Relaxed point defects in CsLuS2 (R-3m)

Each is one defect in a periodic cell, named by the atoms that it adds and removes. Nearby atoms may have rearranged, and its site needn't be the most stable one. Unless it was free, the lattice is the bulk crystal's, which may come from another functional.

One S vacancy (Cs12Lu12S23, charge +2), relaxed in r2SCAN+rVV10:
47
Lattice="-7.9415 2.2925 -7.9953 -1.9854 -8.0238 -7.9953 -9.9269 1.1463 7.9953" pbc="T T T"
Cs -9.926 -5.729 -15.976
S -11.84 -4.624 -13.319
Lu -9.915 -3.186 -12.158
S -6.004 -5.761 -10.564
S -11.853 -2.306 -10.565
S -7.996 -2.313 -10.565
Cs -15.892 -4.567 -8.019
Cs -3.992 -4.606 -8.008
Cs -5.987 -1.151 -8.01
Cs -9.899 -1.119 -7.999
Cs -11.92 -4.569 -7.925
Cs -7.944 -4.582 -7.918
S -12.015 -0.057 -5.502
S -7.928 -6.883 -5.429
S -17.936 -3.475 -5.352
S -13.916 -3.456 -5.431
S -9.925 -3.421 -5.432
S -5.947 -3.43 -5.425
S -7.94 0.084 -5.324
Lu -10.163 1.012 -4.162
Lu -5.731 1.032 -4.163
Lu -13.84 -5.736 -3.978
Lu -9.904 -5.714 -3.991
Lu -5.952 -5.729 -3.985
Lu -15.899 -2.298 -3.986
Lu -11.947 -2.336 -3.984
Lu -7.943 -2.286 -3.982
Lu -3.97 -2.287 -3.973
Lu -13.955 1.139 -3.983
S -7.929 -4.576 -2.555
S -13.92 -1.159 -2.554
S -9.931 -1.097 -2.573
S -5.943 -1.084 -2.568
S -1.98 -1.142 -2.553
S -11.874 2.27 -2.576
S -11.905 -4.583 -2.543
S -15.879 2.303 -2.543
Cs -11.905 0.008 -0.065
Cs -9.916 -3.453 -0.024
Cs -5.976 -3.447 -0.036
Cs -3.935 0.015 -0.004
Cs -7.936 -0.008 0.07
S -11.907 -2.193 2.492
S -13.809 1.105 2.489
S -7.967 -2.297 2.563
S -9.906 1.16 2.553
Lu -9.903 -1.092 4.016

One Cs vacancy (Cs11Lu12S24, charge -1), relaxed in r2SCAN+rVV10:
47
Lattice="-7.9415 2.2925 -7.9953 -1.9854 -8.0238 -7.9953 -9.9269 1.1463 7.9953" pbc="T T T"
Lu -9.928 -3.451 -11.994
S -5.943 -5.735 -10.563
S -7.935 -2.283 -10.565
S -9.921 -5.729 -10.518
S -11.901 -2.27 -10.544
Cs -16.036 -4.586 -8.006
Cs -11.922 -4.555 -8.006
Cs -7.91 -4.568 -8.002
Cs -9.839 -1.007 -8.004
S -7.915 -6.88 -5.468
S -13.912 -3.444 -5.468
S -9.913 -3.419 -5.467
S -3.955 -6.885 -5.415
S -17.879 -3.447 -5.407
S -5.937 -3.43 -5.443
S -11.908 -0.003 -5.424
S -7.94 0.015 -5.413
Lu -13.882 -5.739 -4.012
Lu -9.924 -5.733 -4.021
Lu -5.934 -5.739 -4.005
Lu -15.886 -2.299 -4.01
Lu -11.916 -2.317 -4.005
Lu -7.936 -2.271 -4.004
Lu -3.942 -2.279 -4.003
Lu -13.916 1.149 -4.006
Lu -5.966 1.149 -3.997
Lu -9.912 1.155 -3.991
S -11.903 -4.606 -2.6
S -7.931 -4.58 -2.58
S -13.899 -1.15 -2.558
S -1.958 -1.132 -2.593
S -15.892 2.306 -2.602
S -9.938 -1.159 -2.548
S -5.929 -1.15 -2.549
S -11.93 2.287 -2.546
Cs -10.002 -3.575 -0.011
Cs -13.828 -3.548 -0.01
Cs -5.95 -3.437 -0.005
Cs -11.934 -0.015 -0.005
Cs -7.918 -0.027 -0.011
Cs -3.806 0.002 -0.008
Cs -15.941 0.112 -0.01
S -11.904 -2.307 2.547
S -7.952 -2.307 2.53
S -9.918 1.148 2.511
S -13.906 1.157 2.547
Lu -9.923 -1.134 3.986

One Lu vacancy (Cs12Lu11S24, charge -3), loosely relaxed in r2SCAN+rVV10:
47
Lattice="-7.9415 2.2925 -7.9953 -1.9854 -8.0238 -7.9953 -9.9269 1.1463 7.9953" pbc="T T T"
Lu -9.921 -3.44 -12.002
S -5.995 -5.733 -10.569
S -7.955 -2.332 -10.563
S -9.925 -5.727 -10.532
S -11.861 -2.297 -10.55
Cs -15.916 -4.576 -8.096
Cs -4.061 -4.582 -7.998
Cs -5.996 -1.234 -7.998
Cs -13.783 -1.086 -7.977
Cs -9.883 -1.066 -8.002
Cs -11.878 -4.602 -7.901
Cs -7.997 -4.621 -7.899
S -7.772 -6.96 -5.511
S -17.865 -3.448 -5.466
S -13.926 -3.432 -5.489
S -9.908 -3.257 -5.509
S -3.932 -6.886 -5.43
S -5.958 -3.45 -5.416
S -11.89 0.006 -5.394
S -7.928 0.03 -5.438
Lu -13.815 -5.722 -4.027
Lu -6.031 -5.75 -3.972
Lu -11.878 -2.368 -4.007
Lu -7.984 -2.356 -3.975
Lu -15.889 -2.299 -4.006
Lu -3.971 -2.298 -4.003
Lu -9.916 1.143 -3.995
Lu -5.961 1.14 -4.001
Lu -13.932 1.21 -4.001
S -13.913 -1.161 -2.609
S -5.928 -1.111 -2.55
S -1.985 -1.145 -2.588
S -12.075 -4.508 -2.49
S -7.764 -4.484 -2.457
S -9.928 -1.131 -2.521
S -15.895 2.105 -2.495
S -11.885 2.274 -2.517
Cs -11.852 -6.849 -0.106
Cs -9.93 -3.481 -0.098
Cs -12.023 -0.07 -0.026
Cs -3.876 -0.011 -0.005
Cs -7.933 0.032 0.088
S -10.104 1.034 2.449
S -11.933 -2.332 2.543
S -7.944 -2.319 2.512
S -13.941 1.144 2.549
Lu -9.879 -1.092 3.973

One interstitial S atom (Cs12Lu12S25, charge -2), relaxed in r2SCAN+rVV10:
49
Lattice="-7.9415 2.2925 -7.9953 -1.9854 -8.0238 -7.9953 -9.9269 1.1463 7.9953" pbc="T T T"
Lu -9.944 -3.432 -12.015
S -5.957 -6.008 -10.621
S -9.975 -5.757 -10.583
S -8.2 -2.148 -10.645
S -11.927 -2.29 -10.523
S -5.995 -3.417 -8.931
Cs -1.996 -8.021 -7.985
Cs -11.977 -4.551 -7.977
Cs -9.842 -1.187 -7.997
Cs -8.324 -4.831 -7.912
Cs -15.851 -4.525 -7.931
Cs -13.893 -1.147 -7.939
S -11.869 0.017 -5.503
S -7.913 -6.895 -5.409
S -4.009 -6.916 -5.402
S -17.856 -3.433 -5.37
S -9.916 -3.419 -5.416
S -5.956 -3.441 -5.386
S -15.87 -0.05 -5.352
S -7.988 -0.012 -5.393
S -13.932 -3.404 -5.349
Lu -13.897 -5.739 -4.019
Lu -9.915 -5.729 -4.009
Lu -5.956 -5.706 -3.986
Lu -11.9 -2.28 -4.017
Lu -7.917 -2.31 -3.986
Lu -3.983 -2.303 -4.002
Lu -13.881 1.137 -4.011
Lu -9.954 1.129 -3.969
Lu -5.954 1.134 -4.01
Lu -15.892 -2.285 -3.496
S -11.857 -4.611 -2.594
S -1.97 -1.139 -2.557
S -13.639 -1.009 -2.608
S -15.878 2.347 -2.595
S -7.95 -4.592 -2.522
S -9.901 -1.166 -2.53
S -5.962 -1.161 -2.53
S -11.915 2.32 -2.529
Cs -7.951 -0.083 0.021
Cs -11.948 -0.018 -0.001
Cs -3.963 0.054 -0.002
Cs -13.561 -3.662 0.066
Cs -9.874 -3.444 0.06
Cs -15.894 0.442 0.09
S -11.937 -2.247 2.526
S -13.863 1.108 2.542
S -9.905 1.161 2.502
Lu -9.939 -1.138 3.967

One interstitial Cs atom (Cs13Lu12S24, charge +1), loosely relaxed in r2SCAN+rVV10:
49
Lattice="-7.9415 2.2925 -7.9953 -1.9854 -8.0238 -7.9953 -9.9269 1.1463 7.9953" pbc="T T T"
Lu -9.948 -3.486 -11.965
S -6.027 -5.754 -10.581
S -7.992 -2.342 -10.571
S -9.98 -5.76 -10.487
S -11.927 -2.297 -10.526
Cs -4.058 -5.299 -8.208
Cs -6.599 -0.868 -8.198
Cs -15.875 -4.633 -7.973
Cs -7.919 -4.575 -7.981
Cs -13.983 -1.195 -7.965
Cs -19.761 -4.537 -7.923
Cs -11.837 -4.389 -7.934
Cs -10.09 -1.14 -7.941
S -7.916 -6.867 -5.436
S -3.986 -6.926 -5.402
S -17.886 -3.451 -5.422
S -13.905 -3.451 -5.42
S -9.905 -3.423 -5.434
S -5.949 -3.433 -5.415
S -11.947 -0.021 -5.408
S -7.99 0.007 -5.41
Lu -13.885 -5.726 -3.995
Lu -9.88 -5.706 -4.001
Lu -5.967 -5.711 -3.994
Lu -15.907 -2.305 -3.994
Lu -11.916 -2.303 -3.984
Lu -7.932 -2.31 -3.993
Lu -13.908 1.15 -3.984
Lu -9.944 1.13 -3.999
Lu -6.012 1.145 -3.973
Lu -3.953 -2.285 -3.838
S -11.87 -4.591 -2.574
S -13.917 -1.157 -2.566
S -9.892 -1.196 -2.587
S -15.866 2.331 -2.573
S -11.934 2.349 -2.594
S -7.939 -4.58 -2.531
S -5.966 -1.16 -2.533
S -1.947 -1.119 -2.475
Cs -11.143 0.455 -0.245
Cs -9.969 -3.404 0.026
Cs -4.053 -0.153 0.056
Cs -7.74 -0.035 0.058
Cs -13.759 -1.086 0.606
S -7.958 -2.292 2.578
S -9.884 1.167 2.612
S -11.874 -2.328 2.662
S -13.91 1.189 2.655
Lu -9.918 -1.138 4.009

One interstitial Lu atom (Cs12Lu13S24, charge +3), loosely relaxed in r2SCAN+rVV10:
49
Lattice="-7.9415 2.2925 -7.9953 -1.9854 -8.0238 -7.9953 -9.9269 1.1463 7.9953" pbc="T T T"
Lu -9.951 -3.547 -11.942
S -9.972 -5.755 -10.507
S -6.013 -5.704 -10.498
S -11.929 -2.363 -10.498
S -7.946 -2.358 -10.497
Cs -11.926 -4.577 -7.978
Cs -4.01 -4.567 -7.968
Cs -15.852 -4.536 -7.98
Cs -13.905 -1.152 -7.955
Cs -5.959 -1.189 -7.969
Cs -9.918 -1.119 -7.986
Cs -7.956 2.284 -7.973
Cs -7.983 -4.611 -7.949
S -11.899 0.008 -5.465
S -7.952 -6.878 -5.437
S -3.962 -6.866 -5.443
S -17.896 -3.454 -5.406
S -5.995 -3.46 -5.425
S -13.898 -3.415 -5.417
S -9.932 -3.447 -5.439
S -7.925 0.001 -5.444
Lu -9.913 1.153 -4.053
Lu -5.977 -5.779 -4.014
Lu -15.906 -2.308 -3.999
Lu -7.997 -2.286 -4.016
Lu -11.876 -2.246 -4.038
Lu -13.842 1.153 -4.037
Lu -9.807 -5.66 -3.932
Lu -6.063 1.183 -3.946
Lu -13.863 -5.37 -3.756
Lu -4.291 -2.476 -3.786
S -1.986 -1.149 -2.834
S -13.911 -1.155 -2.61
S -9.915 -1.136 -2.593
S -11.898 2.298 -2.596
S -7.894 -4.557 -2.542
S -11.835 -4.518 -2.485
S -6.028 -1.124 -2.503
S -15.788 2.327 -2.487
Cs -11.918 -0.006 -0.467
Cs -9.867 -3.44 0.014
Cs -7.945 -0.018 0.018
Cs -3.944 -0.006 0.009
S -11.916 -2.424 2.551
S -7.922 -2.307 2.578
Lu -11.908 0 2.601
S -14.016 1.201 2.555
S -9.808 1.218 2.581
Lu -9.597 -1.302 4.242

Lu in place of one Cs atom (Cs11Lu13S24, charge +2), loosely relaxed in r2SCAN+rVV10:
48
Lattice="-7.9415 2.2925 -7.9953 -1.9854 -8.0238 -7.9953 -9.9269 1.1463 7.9953" pbc="T T T"
Lu -9.934 -3.467 -12.02
S -9.919 -5.728 -10.558
S -5.96 -5.736 -10.558
S -7.949 -2.291 -10.562
S -11.908 -2.301 -10.547
Cs -11.905 -4.6 -7.996
Cs -7.954 -4.593 -8.006
Cs -15.805 -4.58 -7.925
Cs -4.006 -4.543 -7.926
Cs -9.95 -1.215 -7.942
Cs -5.936 -1.197 -7.928
S -3.944 -6.9 -5.512
S -17.893 -3.45 -5.512
S -7.943 0.032 -5.512
S -7.96 -6.914 -5.384
S -5.983 -3.455 -5.415
S -13.851 -3.433 -5.378
S -9.968 -3.437 -5.388
S -11.921 -0.006 -5.417
Lu -13.966 -5.695 -4.057
Lu -9.857 -5.689 -4.065
Lu -5.934 -5.759 -3.982
Lu -4.08 -2.36 -3.997
Lu -15.908 -2.307 -3.984
Lu -7.956 -2.262 -3.983
Lu -11.906 -2.211 -3.98
Lu -13.823 1.107 -3.98
Lu -9.878 1.171 -4.02
Lu -5.98 1.158 -4.025
S -7.949 -4.59 -2.562
S -9.929 -1.135 -2.553
S -5.96 -1.138 -2.557
S -11.904 2.284 -2.556
S -13.895 -1.146 -2.539
S -11.902 -4.728 -2.373
S -1.848 -1.066 -2.361
S -16.002 2.375 -2.374
Cs -5.97 -3.446 -0.007
Cs -11.894 0.01 0.011
Cs -7.95 0.013 0.001
Cs -9.884 -3.372 0.067
Cs -4.041 0.016 0.054
S -7.915 -2.257 2.618
S -11.936 -2.249 2.612
S -13.871 1.099 2.614
S -9.928 1.148 2.628
Lu -9.932 -1.219 3.936
Lu -9.919 1.152 6.897
